Relaxed structures: amorphous Ni72Ta23Co5

A learned potential made each cell by melting and quenching, and DFT then relaxed it at 0 K.

A cell of the glass, with its volume free (5 Co, 72 Ni and 23 Ta atoms), relaxed in r2SCAN:
100
Lattice="10.693 0 0 0 10.693 0 0 0 10.693" pbc="T T T"
Ni 7.427 9.566 0.021
Ni 4.8 8.264 0.109
Ni 5.569 3.593 0.273
Ni 0.872 4.766 0.348
Ni 9.8 9.496 0.457
Ni 7.946 3.061 0.606
Ta 6.204 0.983 0.758
Ni 0.218 7.162 0.92
Ni 1.647 9.223 0.885
Ta 10.261 1.956 0.991
Ta 7.043 7.232 0.956
Ni 9.187 5.471 1.074
Ni 3.987 10.298 1.124
Ni 1.914 0.93 1.201
Ni 4.461 6.051 1.223
Ni 2.352 3.19 1.708
Ni 6.723 4.987 1.71
Ni 6.037 9.149 1.995
Co 8.447 0.189 2.067
Ni 2.173 5.784 2.095
Ta 3.694 8.116 2.349
Ni 6.331 2.708 2.426
Ni 0.299 3.848 2.485
Ni 3.956 1.657 2.589
Ta 9.468 8.511 2.575
Ni 0.237 10.509 2.565
Ta 4.37 4.237 2.899
Ta 8.55 3.835 2.975
Ni 1.244 8.098 3.089
Ni 2.552 10.341 3.097
Ni 8.145 6.487 3.21
Ni 5.721 6.733 3.158
Ni 5.785 0.314 3.258
Ni 9.868 1.754 3.47
Ta 0.023 5.96 3.687
Ni 7.612 1.499 3.89
Ta 1.608 1.907 3.876
Ni 7.49 9.029 3.903
Ni 2.029 4.368 4.14
Ni 3.471 6.306 4.173
Ni 6.562 4.718 4.258
Ni 5.258 8.89 4.263
Ni 5.478 2.436 4.549
Ni 9.164 10.416 4.616
Ni 3.059 8.687 4.711
Ni 10.358 3.684 4.854
Ni 9.444 7.772 5.027
Ta 4.027 0.331 5.112
Ta 0.798 9.721 5.084
Ni 8.697 5.34 5.288
Ta 6.671 7.088 5.407
Ni 1.472 7.225 5.369
Ni 3.332 2.786 5.479
Ni 6.532 0.273 5.64
Ni 10.642 1.313 5.739
Ta 8.169 2.742 5.847
Ta 4.83 4.655 5.995
Ni 3.821 7.134 6.342
Ni 2.478 5.105 6.368
Ni 0.126 5.708 6.388
Ni 1.158 3.21 6.518
Co 7.846 9.044 6.502
Ni 2.159 1.003 6.618
Ni 5.267 9.039 6.683
Ni 8.768 0.58 6.871
Ni 5.787 2.332 6.874
Ni 7.166 4.63 7.044
Ni 2.612 9.284 7.02
Ni 10.649 8.177 7.063
Ni 9.548 4.199 7.492
Ta 8.714 6.724 7.46
Ni 4.33 0.418 7.63
Ni 5.705 6.41 7.605
Ni 0.543 10.367 7.629
Co 1.752 6.951 7.858
Ta 3.33 2.707 8.03
Ni 6.824 0.074 8.073
Ta 10.486 1.978 8.251
Ni 3.575 5.597 8.378
Ni 7.843 2.653 8.461
Ni 5.412 4.087 8.539
Ni 1.364 4.425 8.583
Ni 3.942 8.089 8.602
Ta 9.121 9.648 8.697
Ta 6.523 8.299 8.77
Ni 5.64 1.854 9.184
Co 10.566 6.128 9.222
Co 0.653 8.53 9.396
Ta 2.66 10.422 9.437
Ta 7.65 4.996 9.654
Ni 5.154 10.248 9.672
Ni 9.822 3.717 9.882
Ni 5.433 6.085 9.894
Ni 0.38 0.28 10.019
Ni 1.528 2.468 10.036
Ni 8.859 7.483 10.025
Ni 8.549 0.987 10.111
Ta 2.446 7.084 10.405
Ta 3.299 4.338 10.467
Ni 3.795 1.807 10.646

A cell of the glass, with its volume free (5 Co, 72 Ni and 23 Ta atoms), relaxed in r2SCAN:
100
Lattice="10.6865 0 0 0 10.6865 0 0 0 10.6865" pbc="T T T"
Ni 6.961 3.944 0.21
Ni 4.799 0.436 0.328
Ni 2.898 9.442 0.342
Ta 5.65 6.078 0.359
Ta 4.53 2.968 0.475
Ni 9.231 1.601 0.789
Ta 9.56 4.166 0.814
Ni 0.392 8.671 0.754
Ni 5.591 8.723 0.774
Ni 7.072 10.536 0.802
Ni 9.135 9.765 0.998
Ni 3.627 7.287 1.086
Ni 3.087 4.771 1.218
Ni 6.599 1.975 1.379
Ta 1.43 2.605 1.356
Ni 1.448 6.734 1.392
Ni 7.693 7.806 1.523
Ni 9.77 6.582 1.875
Ni 2.798 0.54 1.989
Ni 7.558 5.554 2.039
Ni 0.186 0.281 2.136
Ni 0.807 4.772 2.348
Ni 5.326 4.59 2.418
Co 7.897 3.363 2.562
Ni 4.204 9.063 2.598
Ni 5.562 7.112 2.669
Ta 1.751 8.971 2.733
Ta 5.105 0.641 2.825
Co 10.17 2.652 2.943
Ni 3.504 2.966 2.861
Ni 6.793 9.398 2.992
Ta 8.333 0.757 3.051
Co 3.157 5.815 3.238
Ta 9.605 8.571 3.278
Ni 1.515 1.46 3.75
Ni 5.866 2.701 3.817
Ta 9.431 5.072 3.939
Ni 0.835 6.656 3.882
Ni 7.606 7.144 3.909
Ni 6.857 4.868 4.391
Ni 3.165 7.815 4.421
Ni 3.159 10.305 4.397
Ta 1.691 3.838 4.524
Ni 10.274 10.663 4.51
Ni 8.111 2.735 4.83
Ni 6.484 0.605 4.921
Ni 3.692 1.939 4.947
Ni 4.315 4.255 4.896
Co 5.072 6.437 4.851
Ta 5.291 9.023 5.015
Ni 8.033 9.328 5.087
Ni 1.068 8.774 5.179
Ni 10.432 2.328 5.286
Ni 9.633 7.255 5.495
Ni 2.42 5.949 5.689
Ta 1.535 0.596 6.038
Ni 0.189 5.264 6.081
Ni 8.447 5.085 6.259
Ta 7.163 7.155 6.29
Ta 8.584 0.703 6.409
Ta 6.165 2.709 6.401
Ni 4.219 0.317 6.504
Ni 3.03 8.806 6.624
Ni 5.892 5.056 6.722
Ni 10.008 9.411 6.653
Ta 3.378 3.464 7.043
Ni 8.99 2.988 7.077
Co 0.898 3.206 7.122
Ni 0.832 7.381 7.247
Ta 4.061 6.618 7.341
Ni 6.348 0.445 7.41
Ni 5.431 8.762 7.485
Ni 7.787 9.237 7.61
Ni 10.451 1.1 7.947
Ni 1.886 5.297 8.043
Ni 8.984 6.98 7.992
Ni 1.256 9.746 7.995
Ni 2.159 1.45 8.188
Ni 7.491 4.343 8.437
Ta 10.077 4.862 8.52
Ni 6.325 6.576 8.605
Ni 4.506 1.808 8.666
Ta 3.581 10.11 8.731
Ni 5.17 4.194 8.92
Ni 10.092 8.849 9.028
Ni 8.619 0.171 9.371
Ni 9.02 2.755 9.42
Ni 6.095 10.013 9.379
Ta 6.805 1.871 9.469
Ni 2.793 3.479 9.497
Ta 1.813 7.591 9.514
Ni 4.472 7.954 9.559
Ni 0.614 2.649 9.69
Ni 3.473 5.744 9.787
Ta 7.797 8.351 9.921
Ni 8.089 5.905 10.225
Ni 10.251 6.759 10.239
Ta 0.457 0.141 10.266
Ni 2.716 1.218 10.41
Ni 1.152 4.941 10.429

A cell of the glass, with its volume free (5 Co, 72 Ni and 23 Ta atoms), relaxed in r2SCAN:
100
Lattice="10.6755 0 0 0 10.6755 0 0 0 10.6755" pbc="T T T"
Ta 3.146 5.97 0.2
Ni 9.102 1.771 0.299
Ni 1.472 7.96 0.274
Ta 3.971 1.591 0.382
Ni 5.446 7.392 0.375
Ni 7.45 3.704 0.494
Ni 6.741 0.903 0.613
Ta 10.552 10.316 0.585
Ni 2.423 10.3 0.732
Ni 1.033 2.03 0.798
Ni 4.969 9.922 0.925
Ni 1.275 4.512 1.192
Ni 5.554 5.104 1.209
Ni 10.375 6.339 1.368
Ta 7.802 6.463 1.355
Ni 3.462 3.807 1.522
Ni 3.444 8.288 1.548
Ta 9.596 3.9 1.669
Ni 5.623 2.774 1.802
Ni 9.368 8.363 1.916
Ni 6.813 8.696 1.858
Ni 8.366 10.564 1.951
Ni 1.843 6.668 2.318
Ni 1.283 8.94 2.441
Ni 7.743 2.151 2.51
Ni 9.932 1.608 2.64
Ni 1.403 0.674 2.718
Ni 4.285 6.504 2.672
Ni 7.324 4.443 2.846
Ni 6.042 0.377 2.858
Co 1.269 2.948 3.079
Ta 3.555 10.433 3.091
Ni 3.773 2.209 3.258
Ni 0.266 5.133 3.38
Ni 5.117 8.7 3.425
Ni 5.038 4.359 3.517
Ni 6.456 6.615 3.517
Ni 10.105 10.028 3.477
Ni 8.855 6.256 3.592
Ta 2.681 4.978 3.845
Ta 7.912 8.912 4.002
Ta 0.237 7.615 4.34
Ni 2.866 7.743 4.296
Ni 8.201 0.804 4.52
Ta 6.062 2.363 4.491
Ta 9.104 3.617 4.452
Ni 1.467 9.896 4.681
Ta 10.641 1.244 5.046
Ni 2.353 1.472 4.996
Ni 6.994 5.003 5.198
Ni 6.053 10.417 5.165
Ni 4.657 5.831 5.347
Ni 1.072 3.694 5.42
Ni 3.721 9.714 5.431
Ni 5.961 7.977 5.459
Ni 3.633 3.526 5.63
Ni 10.332 5.564 5.669
Ni 8.407 7.138 5.834
Co 9.816 9.365 5.884
Ni 2.033 6.088 6.058
Ni 4.352 1.272 6.151
Co 7.758 2.893 6.296
Ni 1.694 8.561 6.542
Ta 3.944 7.565 6.865
Ni 8.93 0.751 6.988
Ni 0.726 0.103 7.071
Ni 10.076 2.889 7.08
Ta 7.546 9.155 7.068
Ta 5.501 4.057 7.237
Co 6.415 6.391 7.173
Ta 6.468 1.241 7.337
Ta 8.584 5 7.316
Ni 5.129 9.757 7.269
Ta 1.936 2.389 7.39
Ta 10.505 7.399 7.586
Ni 2.935 10.507 7.605
Ni 0.678 4.892 7.705
Ni 3.12 4.683 7.852
Ni 4.112 2.039 8.507
Ni 9.515 9.576 8.508
Ni 2.158 7.101 8.565
Ni 8.237 7.272 8.623
Ni 8.258 3.124 8.833
Ni 5.974 8.163 8.827
Ni 4.471 6.339 8.896
Ni 10.361 1.111 8.95
Ni 1.17 9.383 9.07
Ni 7.98 0.64 9.201
Co 5.573 10.667 9.409
Ni 2.018 0.994 9.475
Ni 6.204 2.375 9.589
Ta 10.633 3.427 9.6
Ta 6.632 5.512 9.55
Ta 3.645 8.944 9.592
Ni 2.365 3.488 9.885
Ni 4.638 4.049 9.874
Ni 0.721 5.843 9.898
Ni 9.07 5.387 10.046
Ni 9.94 7.845 10.181
Ta 7.679 9.207 10.335

A cell of the glass, with its volume free (5 Co, 72 Ni and 23 Ta atoms), relaxed in r2SCAN:
100
Lattice="10.6869 0 0 0 10.6869 0 0 0 10.6869" pbc="T T T"
Ni 5.063 2.31 0.219
Ta 1.645 5.785 0.184
Ni 0.842 1.472 0.279
Ta 4.842 6.507 0.367
Ni 9.881 6.372 0.492
Ni 7.499 7.523 0.508
Ni 4.658 0.027 0.693
Ni 3.829 4.286 0.655
Ni 8.669 3.274 0.895
Ni 2.402 10.17 1.03
Ni 7.329 1.195 1.084
Ni 0.429 3.777 1.249
Ni 8.861 9.876 1.211
Ta 0.544 8.63 1.341
Ta 6.303 3.97 1.534
Ni 6.494 9.537 1.676
Ta 2.834 2.2 1.756
Ta 9.75 1.374 1.93
Co 8.214 5.618 1.94
Ni 4.257 8.598 1.915
Ni 2.534 7.034 2.025
Ni 5.494 1.319 2.466
Ni 9.097 7.796 2.459
Ni 2.445 4.568 2.565
Ni 4.592 5.82 2.653
Ni 1.201 0.585 2.802
Ta 0.213 5.75 2.906
Ni 3.538 0.159 2.981
Ta 6.584 7.419 3.016
Ni 9.276 3.833 3.054
Ni 2.061 9.003 3.419
Ni 10.028 9.833 3.397
Co 7.287 2.521 3.47
Ni 0.751 2.945 3.476
Ni 4.608 3.442 3.455
Ta 7.671 10.565 3.604
Ni 6.753 5.01 3.759
Ni 5.345 9.718 3.766
Ni 8.849 6.053 4.211
Ni 2.279 6.417 4.225
Co 4.227 7.742 4.325
Ni 0.076 7.822 4.337
Ni 9.649 1.531 4.364
Ni 2.675 1.907 4.425
Ni 8.3 8.247 4.78
Ta 5.222 1.432 4.908
Ni 4.631 5.378 4.934
Ni 2.137 4.206 4.971
Ta 0.894 0.04 5.241
Ni 3.406 10.267 5.28
Ta 8.875 3.76 5.444
Ni 6.4 3.702 5.568
Ni 0.337 5.724 5.615
Ni 7.645 1.491 5.685
Ni 2.057 8.247 5.679
Ni 9.171 10.221 5.741
Ni 6.586 9.679 5.794
Ni 0.573 2.522 5.905
Ta 6.209 7.111 6.001
Ni 4.028 3.34 6.058
Ni 8.584 6.155 6.519
Ta 3.079 6.027 6.646
Co 4.25 8.593 6.576
Ni 2.788 1.418 6.791
Ta 10.669 7.859 6.95
Ni 4.93 0.289 7.055
Ni 10.267 4.317 7.311
Ni 5.399 5.028 7.305
Ni 8.289 8.473 7.29
Ni 1.976 3.745 7.374
Ni 1.749 9.982 7.361
Ni 6.225 2.423 7.454
Ni 9.237 2.139 7.639
Ta 7.619 0.203 7.787
Ni 7.805 4.348 7.944
Ni 10.09 10.291 7.893
Ni 2.277 7.849 8.117
Ni 6.046 9.035 8.112
Ni 1.11 5.71 8.346
Ta 0.899 1.553 8.384
Ta 4.05 2.853 8.542
Ni 4.559 7.138 8.523
Ni 9.441 6.289 8.735
Ta 6.951 6.749 8.766
Ta 3.663 9.774 8.892
Ni 3.357 5.232 9.077
Ni 5.507 0.769 9.251
Ta 7.348 2.543 9.641
Ni 5.676 4.515 9.646
Co 0.595 7.646 9.64
Ta 10.057 3.895 9.651
Ta 9.239 8.79 9.673
Ni 1.069 10.032 9.742
Ni 9.286 0.904 9.947
Ni 1.897 3.429 9.913
Ni 2.996 1.197 10.016
Ni 7.229 10.052 10.151
Ni 7.875 5.169 10.37
Ni 5.36 8.684 10.362
Ni 2.865 8.059 10.502

A cell of the glass, with its volume free (5 Co, 72 Ni and 23 Ta atoms), relaxed in r2SCAN:
100
Lattice="10.6803 0 0 0 10.6803 0 0 0 10.6803" pbc="T T T"
Ni 0.1 3.012 0.007
Ni 6.645 3.55 0.225
Ni 7.204 5.966 0.197
Ni 5.041 7.343 0.261
Ni 1.525 9.704 0.636
Ta 3.726 0.791 0.697
Ni 4.057 3.536 0.786
Ni 8.513 2.213 0.899
Ni 0.893 7.214 0.909
Ni 7.491 8.288 0.923
Ni 6.165 1.33 1.036
Co 9.893 8.889 1.038
Ni 3.179 5.981 1.141
Ni 5.503 9.603 1.167
Ni 8.168 10.611 1.246
Ni 10.335 5.059 1.31
Ni 1.443 1.542 1.461
Ni 1.8 3.85 1.646
Ni 5.539 5.366 1.681
Ta 3.371 8.509 1.742
Ni 8.147 4.313 1.908
Ta 8.886 6.839 2.345
Co 10.563 0.043 2.396
Ta 10.145 2.774 2.649
Ni 5.908 7.467 2.584
Ta 5.836 3.228 2.756
Ni 2.47 10.643 2.829
Ni 1.056 8.526 2.854
Ni 3.383 2.279 2.984
Ni 3.703 4.718 3.009
Ni 6.951 9.562 2.987
Ni 7.476 1.371 3.146
Ta 1.391 6 3.079
Ni 9.181 9.239 3.344
Ta 4.995 0.292 3.382
Co 3.578 7.267 3.637
Ni 9.883 4.967 3.8
Ni 7.385 5.293 3.79
Ni 0.98 1.357 4.006
Ni 1.674 3.697 4.142
Co 9.36 0.846 4.446
Ni 7.6 7.701 4.439
Ni 10.181 7.373 4.469
Ni 8.376 3.27 4.633
Ni 3.171 9.416 4.643
Ta 5.365 6.071 4.693
Ni 5.456 8.699 4.69
Ni 0.632 9.71 4.764
Ni 4.319 3.558 4.94
Ni 2.933 5.564 5.149
Ni 1.767 7.576 5.155
Ni 6.98 10.533 5.232
Ta 2.903 1.492 5.447
Ta 6.357 2.217 5.524
Ta 10.598 2.924 5.791
Ni 0.495 5.449 5.831
Ni 4.693 0.006 5.942
Ta 8.99 9.306 5.873
Ta 8.668 6.03 5.97
Ni 6.671 4.566 6.169
Ni 3.935 7.642 6.234
Ni 0.296 0.593 6.393
Ni 2.338 3.835 6.484
Ni 8.507 1.353 6.696
Ni 6.488 7.485 6.664
Ni 0.175 7.942 6.784
Ta 2.17 9.426 7.003
Ni 4.54 5.265 7.087
Ni 4.466 2.805 7.192
Ni 8.841 3.82 7.313
Ta 2.128 6.281 7.537
Ni 6.094 1.074 7.606
Ni 1.793 1.911 7.658
Ni 5.038 9.297 7.719
Ni 7.433 9.884 7.707
Ni 8.768 7.867 7.975
Ni 9.891 10.204 8.113
Ni 0.624 3.955 8.202
Ni 10.176 5.976 8.163
Ni 6.685 3.445 8.286
Ni 7.475 5.757 8.304
Ta 3.795 0.695 8.399
Ni 10.18 1.9 8.474
Ni 4.433 7.192 8.485
Ni 3.092 4.035 8.729
Co 1.545 10.677 9.094
Ta 6.659 7.973 9.246
Ta 7.801 1.383 9.32
Ta 0.386 8.324 9.31
Ni 5.041 2.301 9.64
Ta 5.148 5.071 9.634
Ni 5.94 10.476 9.735
Ta 8.888 4.305 9.809
Ni 2.616 7.32 9.872
Ni 3.713 9.369 9.893
Ni 8.52 9.502 9.86
Ni 2.282 2.309 10.026
Ta 1.396 5.17 10.232
Ni 9.337 6.841 10.344
Ta 10.323 0.56 10.64

A cell of the glass, with its volume free (5 Co, 72 Ni and 23 Ta atoms), relaxed in r2SCAN:
100
Lattice="10.6785 0 0 0 10.6785 0 0 0 10.6785" pbc="T T T"
Ni 0.204 3.318 0.054
Ni 6.645 0.415 0.241
Ni 2.369 1.927 0.447
Ni 5.824 6.812 0.528
Ta 4.189 0.085 0.723
Ni 2.322 4.51 0.719
Ni 6.657 2.741 0.821
Ni 0.098 0.889 0.895
Ni 1.691 7.205 0.958
Ni 3.73 8.444 1.144
Ni 8.594 4.321 1.174
Ni 0.048 5.351 1.305
Ni 7.337 8.924 1.371
Ni 8.211 6.633 1.455
Ni 3.78 6.082 1.679
Ta 4.235 3.206 1.878
Ni 6.124 4.897 1.907
Ni 10.005 9.41 1.854
Ni 9.629 2.62 2.168
Ta 8.152 0.663 2.338
Ni 1.764 9.692 2.285
Ta 1.23 2.991 2.403
Ni 5.542 1.209 2.513
Ni 0.067 7.24 2.608
Co 2.797 1.119 2.858
Ta 5.574 7.62 2.873
Ni 7.589 3.293 3.031
Ni 1.826 5.423 3.118
Ni 4.062 9.833 3.189
Ni 0.179 0.495 3.276
Ni 9.24 5.409 3.31
Ta 8.534 8.033 3.539
Ta 2.611 7.815 3.638
Ni 6.39 9.89 3.665
Ni 4.513 5.581 3.821
Ni 6.967 5.759 3.879
Ni 3.087 3.52 4.045
Ni 5.596 3.556 4.212
Co 0.158 9.004 4.23
Ni 9.388 1.909 4.422
Ni 0.042 3.881 4.388
Ni 6.86 1.498 4.506
Ni 8.56 10.369 4.646
Ni 1.427 1.782 4.778
Ta 4.253 1.397 4.942
Ta 0.231 6.426 5.012
Ni 2.302 10.091 5.096
Co 6.85 8.077 5.242
Ni 4.612 8.648 5.19
Ta 8.185 3.851 5.354
Ni 2.935 5.918 5.39
Ni 8.47 6.369 5.651
Ta 10.604 0.082 6.136
Ta 5.701 5.894 6.117
Ni 4.146 3.788 6.174
Ta 1.724 3.888 6.183
Ni 9.005 8.692 6.264
Ta 6.424 10.371 6.289
Ni 8.198 1.447 6.436
Co 0.749 8.359 6.404
Ni 6.306 2.893 6.472
Ni 10.436 2.455 6.662
Ni 9.982 4.831 6.711
Ta 3.029 7.939 6.917
Ni 3.895 10.408 6.912
Ni 2.172 1.539 7.002
Ni 1.367 6.02 7.35
Ni 7.356 7.45 7.466
Ni 4.497 1.914 7.615
Ni 7.669 5.09 7.615
Ni 3.664 5.572 7.717
Ni 5.301 8.508 7.66
Ni 1.683 10.036 7.898
Ta 9.739 6.922 8.037
Ni 9.098 0.716 8.312
Ni 5.439 4.028 8.314
Ni 8.888 3.198 8.37
Ni 10.172 9.345 8.431
Ni 0.536 3.908 8.451
Ni 7.485 9.576 8.458
Ni 5.316 0.011 8.822
Ta 6.886 1.867 8.78
Ni 5.686 6.408 8.754
Ni 1.359 7.854 8.902
Ta 0.531 1.457 9.08
Ta 2.896 3.519 9.051
Ni 3.016 0.81 9.156
Ni 3.517 9.134 9.267
Ni 9.478 5.18 9.786
Ni 1.108 5.697 9.789
Ta 3.48 6.77 9.912
Ni 7.826 7.41 9.871
Ni 4.757 2.198 10.132
Ta 7.111 4.805 10.072
Ni 5.755 8.808 10.116
Ta 8.936 10.03 10.406
Ni 4.692 4.649 10.526
Co 8.813 1.993 10.556
Ni 10.147 7.619 10.642
Ta 1.365 9.605 10.554
